Relaxed structures: Fm-3m Al(100) on Fm-3m NaI(110)

15 cells of Al(100) on 4 of NaI(110), with [01-2] along [1-10]; the film is strained by +1.5% and −4.3% in the plane and +1.8% along its normal. The learned potential PET-MAD placed the film on the substrate, for up to three pairs of terminations. DFT then relaxed up to 6 Å on each side of the interface, with the rest of the substrate held and the rest of the film rigid, and the same atoms of each slab alone.

The interface (Al90I32Na32), relaxed in r2SCAN+rVV10:
154
Lattice="-9.0239 0 0 -4.512 -12.7618 0 0 0 43.2" pbc="T T F"
I -11.278 -12.76 7.103
I -6.766 -12.76 7.103
I -11.278 -6.379 7.103
I -6.766 -6.379 7.103
Na -11.283 -9.566 7.362
Na -6.771 -9.566 7.362
Na -6.771 -3.185 7.362
Na -2.259 -3.185 7.362
Na -13.531 -12.759 9.294
Na -9.019 -12.759 9.294
Na -9.019 -6.378 9.294
Na -4.507 -6.378 9.294
I -9.025 -9.569 9.425
I -4.513 -9.569 9.425
I -9.025 -3.188 9.425
I -4.513 -3.188 9.425
Na -11.28 -9.571 11.646
Na -6.768 -9.571 11.646
I -6.768 -6.381 11.646
I -2.256 -6.381 11.646
Na -6.768 -3.19 11.646
Na -2.256 -3.19 11.646
I -6.768 0 11.646
I -2.256 0 11.646
I -9.024 -9.571 13.902
I -4.512 -9.571 13.902
Na -9.024 -6.381 13.902
Na -4.512 -6.381 13.902
I -9.024 -3.19 13.902
I -4.512 -3.19 13.902
Na -4.512 0 13.902
Na 0 0 13.902
Na -11.28 -9.571 16.157
Na -6.768 -9.571 16.157
I -6.768 -6.381 16.157
I -2.256 -6.381 16.157
Na -6.768 -3.19 16.157
Na -2.256 -3.19 16.157
I -6.768 0 16.157
I -2.256 0 16.157
Na -4.521 -12.76 18.399
I -9.018 -9.566 18.375
I -4.517 -9.573 18.374
Na -9.014 -6.379 18.397
Na -4.518 -6.378 18.38
I -9.024 -3.188 18.372
I -4.512 -3.189 18.362
Na -4.507 0.001 18.38
I -11.258 -12.759 20.647
Na -11.278 -9.569 20.582
Na -6.766 -9.567 20.619
I -2.275 -6.378 20.642
Na -6.763 -3.192 20.593
Na -2.263 -3.182 20.593
I -6.801 -12.75 20.676
I -6.739 -6.386 20.676
I -9.027 -3.183 22.742
I -4.512 -3.194 22.737
I -4.478 -9.628 22.761
I -9.052 -9.504 22.765
Na -9.047 -6.338 22.776
Na -9.006 -0.028 22.774
Na -9.066 -12.753 22.893
Na -4.466 -6.391 22.884
Al -4.022 -10.414 25.89
Al -9.437 -8.735 25.88
Al -2.217 -5.311 25.947
Al -1.332 -2.76 25.945
Al -6.731 -1.076 25.948
Al -7.629 -12.124 25.967
Al -10.363 -11.287 25.976
Al -6.731 -9.573 25.986
Al -3.098 -7.862 25.973
Al -5.829 -7.021 25.97
Al -8.534 -6.182 26.012
Al -4.942 -4.473 25.95
Al -7.614 -3.627 25.953
Al -4.003 -1.911 25.952
Al -0.411 -0.204 26.016
Al -12.149 -12.12 27.979
Al -5.835 -11.262 27.988
Al -8.547 -10.415 27.962
Al -11.242 -9.573 27.977
Al -4.912 -8.731 27.963
Al -7.625 -7.885 27.988
Al -10.332 -7.028 27.976
Al -4.023 -6.167 27.983
Al -6.73 -5.316 27.991
Al -9.451 -4.457 27.969
Al -3.119 -3.614 27.976
Al -5.826 -2.771 27.977
Al -8.521 -1.929 27.971
Al -2.216 -1.069 27.99
Al -4.923 -0.218 27.983
Al -7.633 -12.118 30.006
Al -10.341 -11.272 30.01
Al -4.024 -10.42 30.003
Al -6.729 -9.573 30.018
Al -9.435 -8.727 30.003
Al -3.118 -7.875 30.01
Al -5.825 -7.029 30.006
Al -8.535 -6.166 30.009
Al -2.216 -5.318 30.006
Al -4.928 -4.465 30.009
Al -7.631 -3.614 30.012
Al -1.315 -2.771 30.011
Al -4.018 -1.92 30.009
Al -6.73 -1.068 30.006
Al -0.412 -0.219 30.009
Al -12.144 -12.126 31.993
Al -5.827 -11.275 31.993
Al -8.534 -10.424 31.993
Al -11.241 -9.573 31.993
Al -4.925 -8.723 31.993
Al -7.632 -7.872 31.993
Al -10.339 -7.021 31.993
Al -4.022 -6.17 31.993
Al -6.729 -5.319 31.993
Al -9.437 -4.469 31.993
Al -3.12 -3.618 31.993
Al -5.827 -2.767 31.993
Al -8.534 -1.916 31.993
Al -2.217 -1.065 31.993
Al -4.925 -0.215 31.993
Al -7.634 -12.127 34.034
Al -10.341 -11.276 34.034
Al -4.024 -10.426 34.034
Al -6.732 -9.575 34.034
Al -9.439 -8.724 34.034
Al -3.122 -7.873 34.034
Al -5.829 -7.022 34.034
Al -8.536 -6.172 34.034
Al -2.22 -5.321 34.034
Al -4.927 -4.47 34.034
Al -7.634 -3.619 34.034
Al -1.317 -2.768 34.034
Al -4.024 -1.918 34.034
Al -6.732 -1.067 34.034
Al -0.415 -0.216 34.034
Al -12.143 -12.127 36.088
Al -5.826 -11.276 36.088
Al -8.534 -10.425 36.088
Al -11.241 -9.575 36.088
Al -4.924 -8.724 36.088
Al -7.631 -7.873 36.088
Al -10.338 -7.022 36.088
Al -4.022 -6.171 36.088
Al -6.729 -5.321 36.088
Al -9.436 -4.47 36.088
Al -3.119 -3.619 36.088
Al -5.826 -2.768 36.088
Al -8.534 -1.918 36.088
Al -2.217 -1.067 36.088
Al -4.924 -0.216 36.088

The strained slab of Fm-3m Al(100) alone (Al90), relaxed in r2SCAN+rVV10:
90
Lattice="-9.0239 0 0 -4.512 -12.7618 0 0 0 24" pbc="T T F"
Al -7.63 -12.127 6.997
Al -10.337 -11.277 6.997
Al -4.02 -10.426 6.997
Al -6.728 -9.575 6.997
Al -9.435 -8.724 6.997
Al -3.118 -7.874 6.997
Al -5.825 -7.023 6.997
Al -8.532 -6.172 6.997
Al -2.216 -5.321 6.997
Al -4.923 -4.47 6.997
Al -7.63 -3.62 6.997
Al -1.313 -2.769 6.997
Al -4.02 -1.918 6.997
Al -6.728 -1.067 6.997
Al -0.411 -0.217 6.997
Al -12.142 -12.127 9.014
Al -5.825 -11.277 9.014
Al -8.533 -10.426 9.014
Al -11.24 -9.575 9.014
Al -4.923 -8.724 9.014
Al -7.63 -7.874 9.014
Al -10.337 -7.023 9.014
Al -4.021 -6.172 9.014
Al -6.728 -5.321 9.014
Al -9.435 -4.47 9.014
Al -3.118 -3.62 9.014
Al -5.825 -2.769 9.014
Al -8.533 -1.918 9.014
Al -2.216 -1.067 9.014
Al -4.923 -0.216 9.014
Al -7.63 -12.127 11.038
Al -10.337 -11.277 11.038
Al -4.021 -10.426 11.038
Al -6.728 -9.575 11.038
Al -9.435 -8.724 11.038
Al -3.118 -7.873 11.038
Al -5.825 -7.022 11.038
Al -8.533 -6.172 11.038
Al -2.216 -5.321 11.038
Al -4.923 -4.47 11.038
Al -7.63 -3.619 11.038
Al -1.313 -2.769 11.038
Al -4.021 -1.918 11.038
Al -6.728 -1.067 11.038
Al -0.411 -0.216 11.038
Al -12.142 -12.127 13.018
Al -5.825 -11.276 13.018
Al -8.533 -10.425 13.018
Al -11.24 -9.575 13.018
Al -4.923 -8.724 13.018
Al -7.63 -7.873 13.018
Al -10.337 -7.022 13.018
Al -4.021 -6.172 13.018
Al -6.728 -5.321 13.018
Al -9.435 -4.47 13.018
Al -3.118 -3.619 13.018
Al -5.825 -2.768 13.018
Al -8.533 -1.918 13.018
Al -2.216 -1.067 13.018
Al -4.923 -0.216 13.018
Al -7.632 -12.129 15.059
Al -10.339 -11.278 15.059
Al -4.023 -10.427 15.059
Al -6.73 -9.576 15.059
Al -9.437 -8.725 15.059
Al -3.12 -7.874 15.059
Al -5.827 -7.024 15.059
Al -8.535 -6.173 15.059
Al -2.218 -5.322 15.059
Al -4.925 -4.471 15.059
Al -7.632 -3.621 15.059
Al -1.315 -2.77 15.059
Al -4.023 -1.919 15.059
Al -6.73 -1.068 15.059
Al -0.413 -0.218 15.059
Al -12.141 -12.128 17.113
Al -5.825 -11.277 17.113
Al -8.532 -10.427 17.113
Al -11.239 -9.576 17.113
Al -4.922 -8.725 17.113
Al -7.63 -7.874 17.113
Al -10.337 -7.024 17.113
Al -4.02 -6.173 17.113
Al -6.727 -5.322 17.113
Al -9.434 -4.471 17.113
Al -3.118 -3.62 17.113
Al -5.825 -2.77 17.113
Al -8.532 -1.919 17.113
Al -2.215 -1.068 17.113
Al -4.922 -0.217 17.113
